Relaxed structures: Im-3m Na(110) on P63/mmc Dy(10-11)

9 cells of Na(110) on 5 of Dy(10-11), with [1-11] along [4-51-3]; the film is strained by +2.0% and +1.8% in the plane and −1.4% along its normal. The learned potential PET-MAD placed the film on the substrate, for up to three pairs of terminations. DFT then relaxed up to 6 Å on each side of the interface, with the rest of the substrate held and the rest of the film rigid, and the same atoms of each slab alone.

The interface (Dy50Na36), relaxed in r2SCAN+rVV10:
86
Lattice="-9.0497 -6.3858 0 9.0497 -6.3858 0 0 0 36" pbc="T T F"
Dy 0.003 -11.772 6.534
Dy -5.427 -5.386 6.534
Dy -1.807 -5.386 6.534
Dy 1.813 -5.386 6.534
Dy 5.432 -5.386 6.534
Dy -3.623 -8.337 6.978
Dy -0.003 -8.337 6.978
Dy 3.617 -8.337 6.978
Dy -1.813 -1.951 6.978
Dy 1.807 -1.951 6.978
Dy -1.81 -10.287 9.153
Dy 1.809 -10.287 9.153
Dy -3.621 -3.901 9.153
Dy -0.001 -3.901 9.153
Dy 3.619 -3.901 9.153
Dy -5.431 -6.85 9.632
Dy -1.811 -6.85 9.632
Dy 1.809 -6.85 9.632
Dy 5.429 -6.85 9.632
Dy -0.001 -0.464 9.632
Dy -3.62 -8.765 11.977
Dy 0 -8.765 11.977
Dy 3.62 -8.765 11.977
Dy -1.81 -2.379 11.977
Dy 1.81 -2.379 11.977
Dy -7.24 -5.316 12.432
Dy -3.62 -5.316 12.432
Dy 0 -5.316 12.432
Dy 3.62 -5.316 12.432
Dy 7.24 -5.316 12.432
Dy -5.434 -7.208 14.739
Dy -1.792 -7.214 14.724
Dy 1.813 -7.205 14.725
Dy 5.442 -7.206 14.722
Dy 0.018 -0.816 14.73
Dy -3.635 -10.19 15.147
Dy -1.818 -3.812 15.142
Dy -0.003 -10.211 15.173
Dy 3.597 -10.195 15.156
Dy 1.799 -3.824 15.159
Dy -3.606 -5.716 17.368
Dy -0.015 -5.68 17.421
Dy 3.666 -5.735 17.392
Dy 7.223 -5.689 17.4
Dy -7.206 -5.704 17.475
Dy -1.887 -8.651 17.75
Dy 5.38 -8.698 17.727
Dy -5.516 -8.688 17.779
Dy 1.704 -8.599 17.778
Dy -0.092 -2.225 17.751
Na 0.141 -11.053 20.497
Na -1.749 -4.203 20.5
Na -3.66 -10.124 20.607
Na 2.169 -5.437 20.562
Na 6.47 -7.083 20.729
Na -4.609 -6.476 20.672
Na 3.443 -9.295 20.802
Na -0.618 -7.547 20.817
Na 1.37 -1.76 20.881
Na 4.364 -6.266 23.626
Na -6.689 -5.499 23.631
Na -1.642 -10.468 23.667
Na 1.373 -8.333 23.694
Na -2.654 -6.946 23.726
Na 0.338 -4.748 23.653
Na -3.588 -3.419 23.693
Na 3.434 -2.706 23.665
Na -0.669 -1.223 23.757
Na 0.382 -11.15 26.599
Na -3.64 -9.731 26.599
Na 3.399 -9.022 26.599
Na -0.623 -7.603 26.599
Na 6.415 -6.893 26.599
Na -4.645 -6.184 26.599
Na 2.393 -5.474 26.599
Na -1.629 -4.055 26.599
Na 1.388 -1.926 26.599
Na -1.629 -10.437 29.512
Na 1.388 -8.308 29.512
Na -2.634 -6.889 29.512
Na 4.404 -6.18 29.512
Na -6.656 -5.47 29.512
Na 0.382 -4.761 29.512
Na -3.64 -3.341 29.512
Na 3.399 -2.632 29.512
Na -0.623 -1.213 29.512

The strained slab of Im-3m Na(110) alone (Na36), relaxed in r2SCAN+rVV10:
36
Lattice="-9.0497 -6.3858 0 9.0497 -6.3858 0 0 0 22.4" pbc="T T F"
Na -0.625 -7.596 6.849
Na 0.4 -11.133 6.852
Na -3.647 -9.708 6.86
Na 3.413 -9 6.853
Na 6.432 -6.867 6.854
Na -4.624 -6.159 6.853
Na 2.388 -5.473 6.854
Na -1.608 -4.035 6.856
Na 1.411 -1.914 6.866
Na -1.618 -10.428 9.714
Na 1.388 -8.291 9.718
Na -2.623 -6.883 9.724
Na 4.41 -6.16 9.718
Na -6.646 -5.453 9.722
Na 0.386 -4.744 9.724
Na -3.629 -3.324 9.722
Na 3.406 -2.614 9.742
Na -0.614 -1.201 9.72
Na 0.394 -11.132 12.638
Na -3.628 -9.713 12.638
Na 3.411 -9.003 12.638
Na -0.611 -7.584 12.638
Na 6.428 -6.875 12.638
Na -4.633 -6.165 12.638
Na 2.405 -5.456 12.638
Na -1.617 -4.037 12.638
Na 1.4 -1.908 12.638
Na -1.617 -10.418 15.551
Na 1.4 -8.29 15.551
Na -2.622 -6.871 15.551
Na 4.417 -6.161 15.551
Na -6.644 -5.452 15.551
Na 0.394 -4.742 15.551
Na -3.628 -3.323 15.551
Na 3.411 -2.613 15.551
Na -0.611 -1.194 15.551
